Relaxed structures: Fm-3m Au(100) on Cmce Ba2PdF6(100)

9 cells of Au(100) on 2 of Ba2PdF6(100), with [01-1] along [01-1]; the film is strained by −0.4% and −0.4% in the plane and +0.7% along its normal. The learned potential PET-MAD placed the film on the substrate, for up to three pairs of terminations. DFT then relaxed up to 6 Å on each side of the interface, with the rest of the substrate held and the rest of the film rigid, and the same atoms of each slab alone.

The interface (Au54Ba24F72Pd12), relaxed in r2SCAN+rVV10:
162
Lattice="6.1398 6.141 0 -6.1398 6.141 0 0 0 51.2" pbc="T T F"
F -1.484 4.646 6.833
F -4.645 7.627 6.829
F 1.495 7.627 6.829
F -1.484 10.786 6.833
Ba 0.006 3.067 8.052
Ba -3.067 6.137 8.051
Ba 3.072 6.137 8.051
Ba 0.006 9.208 8.052
F -1 1 9.398
F -5.137 5.144 9.392
F 1.003 5.144 9.392
F -1 7.141 9.398
F -2.068 4.059 9.462
F -4.054 8.219 9.455
F 2.085 8.219 9.455
F -2.068 10.2 9.462
Pd -3.066 3.067 10.836
Pd -6.138 6.141 10.806
Pd 0.001 6.141 10.806
Pd -3.066 9.209 10.836
F 2.084 2.089 12.221
F -2.084 4.052 12.221
F -5.154 5.159 12.221
F 0.986 5.159 12.221
F -0.986 7.123 12.221
F 5.154 7.123 12.221
F 2.084 8.23 12.221
F -2.084 10.193 12.221
Ba 0 3.071 13.551
Ba -3.07 6.141 13.551
Ba 3.07 6.141 13.551
Ba 0 9.211 13.551
F -1.535 1.568 15.08
F -1.535 4.639 15.08
F 1.535 4.573 15.08
F 4.605 4.639 15.08
F -4.605 7.643 15.08
F 1.535 7.643 15.08
F -1.535 7.709 15.08
F 1.535 10.714 15.08
Ba 0 0 16.61
Ba -3.07 3.07 16.61
Ba 3.07 3.07 16.61
Ba 0 6.141 16.61
F 0.986 2.089 17.939
F -0.986 4.052 17.939
F -4.056 5.159 17.939
F 2.084 5.159 17.939
F -2.084 7.123 17.939
F 4.056 7.123 17.939
F 0.986 8.23 17.939
F -0.986 10.193 17.939
Pd 0 3.071 19.343
Pd -3.07 6.141 19.343
Pd 3.07 6.141 19.343
Pd 0 9.211 19.343
F 0.986 2.089 20.746
F -0.986 4.052 20.746
F -4.056 5.159 20.746
F 2.084 5.159 20.746
F -2.084 7.123 20.746
F 4.056 7.123 20.746
F 0.986 8.23 20.746
F -0.986 10.193 20.746
Ba 0 0 22.076
Ba -3.07 3.07 22.076
Ba 3.07 3.07 22.076
Ba 0 6.141 22.076
F -1.535 1.568 23.605
F -1.535 4.639 23.605
F 1.535 4.573 23.605
F 4.605 4.639 23.605
F -4.605 7.643 23.605
F 1.535 7.643 23.605
F -1.535 7.709 23.605
F 1.535 10.714 23.605
Ba 0 3.071 25.135
Ba -3.07 6.141 25.135
Ba 3.07 6.141 25.135
Ba 0 9.211 25.135
F -2.309 3.837 26.217
F 2.249 2.25 26.28
F -1.006 1.015 26.523
F 0.99 5.132 26.518
F -5.179 5.203 26.488
F -0.97 7.092 26.481
F 1.915 8.063 26.641
F -1.951 10.323 26.593
Pd 3.083 3.117 27.841
Pd 3.038 9.176 27.83
Pd 0.019 6.148 27.914
Pd 6.098 6.137 27.92
F 1.966 2.045 29.047
F -1.958 4.17 28.952
F 1.022 5.141 29.329
F 5.067 7.12 29.33
F -1.008 7.203 29.272
F 0.981 11.23 29.286
F 3.899 3.95 29.442
F 2.26 8.397 29.484
Ba -3.078 6.144 30.429
Ba -0.05 3.069 30.52
Ba 3.03 6.15 30.715
Ba -0.009 9.213 30.652
F -1.78 4.45 31.716
F 0.855 7.081 31.669
F -4.718 7.541 31.681
F -1.029 11.243 31.721
Au -2.212 5.213 34.03
Au -4.232 7.273 34.026
Au -0.175 7.271 33.988
Au -2.212 9.292 33.999
Au 1.896 9.307 34.02
Au -0.136 11.349 34.009
Au -0.152 3.16 34.105
Au 1.909 5.166 34.052
Au 3.922 7.29 34.06
Au -0.155 1.095 36.05
Au -4.265 5.221 36.023
Au -0.157 5.229 36.045
Au 3.952 5.204 36.038
Au -2.196 7.241 36.019
Au 1.87 7.254 36.036
Au -0.162 9.301 36.025
Au 1.902 3.147 36.078
Au -2.214 3.178 36.076
Au -0.16 3.161 38.096
Au -2.215 5.216 38.096
Au 1.89 5.21 38.09
Au -4.245 7.25 38.098
Au -0.165 7.261 38.092
Au 3.93 7.254 38.089
Au -2.198 9.295 38.089
Au 1.88 9.308 38.088
Au -0.156 11.345 38.097
Au -0.161 1.113 40.151
Au -2.208 3.16 40.151
Au 1.886 3.16 40.151
Au -4.254 5.207 40.151
Au -0.161 5.207 40.151
Au 3.932 5.207 40.151
Au -2.208 7.254 40.151
Au 1.886 7.254 40.151
Au -0.161 9.301 40.151
Au -0.168 3.15 42.235
Au -2.215 5.197 42.235
Au 1.878 5.197 42.235
Au -4.261 7.244 42.235
Au -0.168 7.244 42.235
Au 3.925 7.244 42.235
Au -2.215 9.291 42.235
Au 1.878 9.291 42.235
Au -0.168 11.338 42.235
Au -0.167 1.103 44.29
Au -2.214 3.15 44.29
Au 1.879 3.15 44.29
Au -4.261 5.197 44.29
Au -0.168 5.197 44.29
Au 3.926 5.197 44.29
Au -2.214 7.244 44.29
Au 1.879 7.244 44.29
Au -0.168 9.291 44.29

The strained slab of Fm-3m Au(100) alone (Au54), relaxed in r2SCAN+rVV10:
54
Lattice="6.1398 6.141 0 -6.1398 6.141 0 0 0 24" pbc="T T F"
Au -0.168 3.165 6.925
Au -2.214 5.212 6.925
Au 1.879 5.212 6.925
Au -4.261 7.258 6.925
Au -0.168 7.258 6.925
Au 3.926 7.259 6.925
Au -2.214 9.305 6.925
Au 1.879 9.305 6.925
Au -0.168 11.352 6.925
Au -0.168 1.118 8.932
Au -2.214 3.165 8.932
Au 1.879 3.165 8.932
Au -4.261 5.212 8.932
Au -0.168 5.212 8.932
Au 3.926 5.212 8.932
Au -2.214 7.259 8.932
Au 1.879 7.259 8.932
Au -0.168 9.306 8.932
Au -0.167 3.165 10.978
Au -2.214 5.212 10.978
Au 1.879 5.212 10.978
Au -4.261 7.259 10.978
Au -0.167 7.259 10.978
Au 3.926 7.259 10.978
Au -2.214 9.306 10.978
Au 1.879 9.306 10.978
Au -0.167 11.353 10.978
Au -0.167 1.117 13.037
Au -2.214 3.164 13.037
Au 1.879 3.164 13.037
Au -4.261 5.211 13.037
Au -0.168 5.211 13.037
Au 3.926 5.211 13.037
Au -2.214 7.258 13.037
Au 1.879 7.258 13.037
Au -0.168 9.305 13.037
Au -0.175 3.154 15.121
Au -2.221 5.201 15.121
Au 1.872 5.201 15.121
Au -4.268 7.248 15.121
Au -0.175 7.248 15.121
Au 3.918 7.248 15.121
Au -2.221 9.295 15.121
Au 1.872 9.295 15.121
Au -0.175 11.342 15.121
Au -0.174 1.108 17.177
Au -2.221 3.155 17.177
Au 1.873 3.155 17.177
Au -4.267 5.202 17.177
Au -0.174 5.202 17.177
Au 3.919 5.202 17.177
Au -2.221 7.249 17.177
Au 1.873 7.249 17.177
Au -0.174 9.296 17.177
